Relaxed structures: F-43m BN(100) on Pmc21 InGaN2(100) [wurtzite (11-20)]

10 cells of BN(100) on 2 of InGaN2(100), with [02-1] along [01-1]; the film is strained by +2.5% and −4.5% in the plane and +0.8% along its normal. The learned potential PET-MAD placed the film on the substrate, for up to three pairs of terminations. DFT then relaxed up to 6 Å on each side of the interface, with the rest of the substrate held and the rest of the film rigid, and the same atoms of each slab alone.

The strained slab of F-43m BN(100) alone (80 B and 80 N atoms), relaxed in r2SCAN+rVV10:
160
Lattice="5.4497 5.8485 0 -5.4497 5.8485 0 0 0 26.88" pbc="T T F"
B -1.111 2.607 6.661
B 3.248 4.947 6.657
B -0.023 6.119 6.66
B -3.292 7.289 6.654
B 1.069 9.629 6.661
N -0.011 3.197 7.085
N -3.282 4.369 7.088
N 2.149 4.359 7.083
N -1.122 5.53 7.085
N 4.347 5.535 7.083
N -4.391 6.701 7.082
N 1.076 6.707 7.087
N -2.194 7.877 7.081
N 3.238 7.867 7.087
N -0.031 9.04 7.087
B 0.524 2.024 7.994
B -2.742 3.195 7.994
B 2.705 3.194 7.976
B -0.566 4.364 7.975
B -3.836 5.537 7.977
B 1.612 5.531 7.993
B -1.659 6.704 7.992
B 3.792 6.7 7.977
B 0.524 7.874 7.979
B -0.565 10.214 7.996
N -0.564 1.43 8.907
N 1.61 2.62 8.907
N -1.656 3.788 8.91
N 0.526 4.939 8.91
N -2.742 6.109 8.912
N 2.699 6.122 8.909
N -0.571 7.294 8.909
N 1.621 8.45 8.908
N -1.652 9.617 8.909
N 0.524 10.807 8.91
B -0.022 0.27 9.809
B -1.111 2.607 9.809
B 1.068 3.778 9.809
B -2.201 4.947 9.81
B 3.25 4.946 9.81
B -0.022 6.118 9.81
B -3.292 7.29 9.808
B 2.159 7.286 9.807
B -1.11 8.455 9.808
B 1.068 9.626 9.809
N -0.021 3.192 10.722
N -3.291 4.362 10.722
N 2.159 4.362 10.722
N -1.111 5.532 10.722
N 4.339 5.532 10.722
N -4.381 6.702 10.722
N 1.069 6.702 10.722
N -2.201 7.871 10.722
N 3.249 7.871 10.722
N -0.021 9.041 10.722
B 0.524 2.023 11.628
B -2.746 3.193 11.628
B 2.704 3.193 11.628
B -0.566 4.362 11.628
B -3.836 5.532 11.628
B 1.614 5.532 11.628
B -1.656 6.702 11.628
B 3.794 6.702 11.628
B 0.524 7.872 11.628
B -0.566 10.211 11.628
N -0.566 1.438 12.541
N 1.614 2.608 12.541
N -1.656 3.777 12.541
N 0.524 4.947 12.541
N -2.746 6.117 12.541
N 2.704 6.117 12.541
N -0.566 7.287 12.541
N 1.614 8.456 12.541
N -1.656 9.626 12.541
N 0.524 10.796 12.541
B -0.021 0.268 13.447
B -1.111 2.608 13.447
B 1.069 3.777 13.447
B -2.201 4.947 13.447
B 3.249 4.947 13.447
B -0.021 6.117 13.447
B -3.291 7.287 13.447
B 2.159 7.287 13.447
B -1.111 8.456 13.447
B 1.069 9.626 13.447
N -0.021 3.192 14.36
N -3.291 4.362 14.36
N 2.159 4.362 14.36
N -1.111 5.532 14.36
N 4.339 5.532 14.36
N -4.381 6.702 14.36
N 1.069 6.702 14.36
N -2.201 7.871 14.36
N 3.249 7.871 14.36
N -0.021 9.041 14.36
B 0.524 2.023 15.266
B -2.746 3.193 15.266
B 2.704 3.193 15.266
B -0.566 4.362 15.266
B -3.836 5.532 15.266
B 1.614 5.532 15.266
B -1.656 6.702 15.266
B 3.794 6.702 15.266
B 0.524 7.872 15.266
B -0.566 10.211 15.266
N -0.566 1.438 16.179
N 1.614 2.608 16.179
N -1.656 3.777 16.179
N 0.524 4.947 16.179
N -2.746 6.117 16.179
N 2.704 6.117 16.179
N -0.566 7.287 16.179
N 1.614 8.456 16.179
N -1.656 9.626 16.179
N 0.524 10.796 16.179
B -0.021 0.269 17.071
B -1.111 2.608 17.067
B 1.069 3.778 17.071
B -2.201 4.947 17.071
B 3.249 4.947 17.067
B -0.021 6.117 17.067
B -3.29 7.287 17.067
B 2.159 7.287 17.071
B -1.111 8.457 17.071
B 1.069 9.626 17.067
N -0.034 3.186 17.988
N -3.304 4.355 17.988
N 2.17 4.369 17.988
N -1.1 5.539 17.988
N 4.326 5.525 17.988
N -4.37 6.708 17.988
N 1.056 6.695 17.988
N -2.214 7.864 17.988
N 3.26 7.878 17.988
N -0.01 9.048 17.988
B 0.523 2.023 18.904
B -2.747 3.192 18.904
B 2.703 3.194 18.887
B -0.567 4.363 18.887
B -3.837 5.533 18.887
B 1.613 5.532 18.904
B -1.657 6.701 18.904
B 3.793 6.703 18.887
B 0.523 7.872 18.887
B -0.567 10.21 18.904
N -0.558 1.422 19.817
N 1.601 2.622 19.82
N -1.669 3.792 19.82
N 0.532 4.931 19.817
N -2.738 6.101 19.817
N 2.691 6.131 19.82
N -0.579 7.301 19.82
N 1.622 8.44 19.817
N -1.648 9.61 19.817
N 0.511 10.81 19.82
B -0.023 0.269 20.199
B 1.067 3.778 20.199
B -2.203 4.948 20.199
B 2.157 7.287 20.199
B -1.113 8.457 20.199
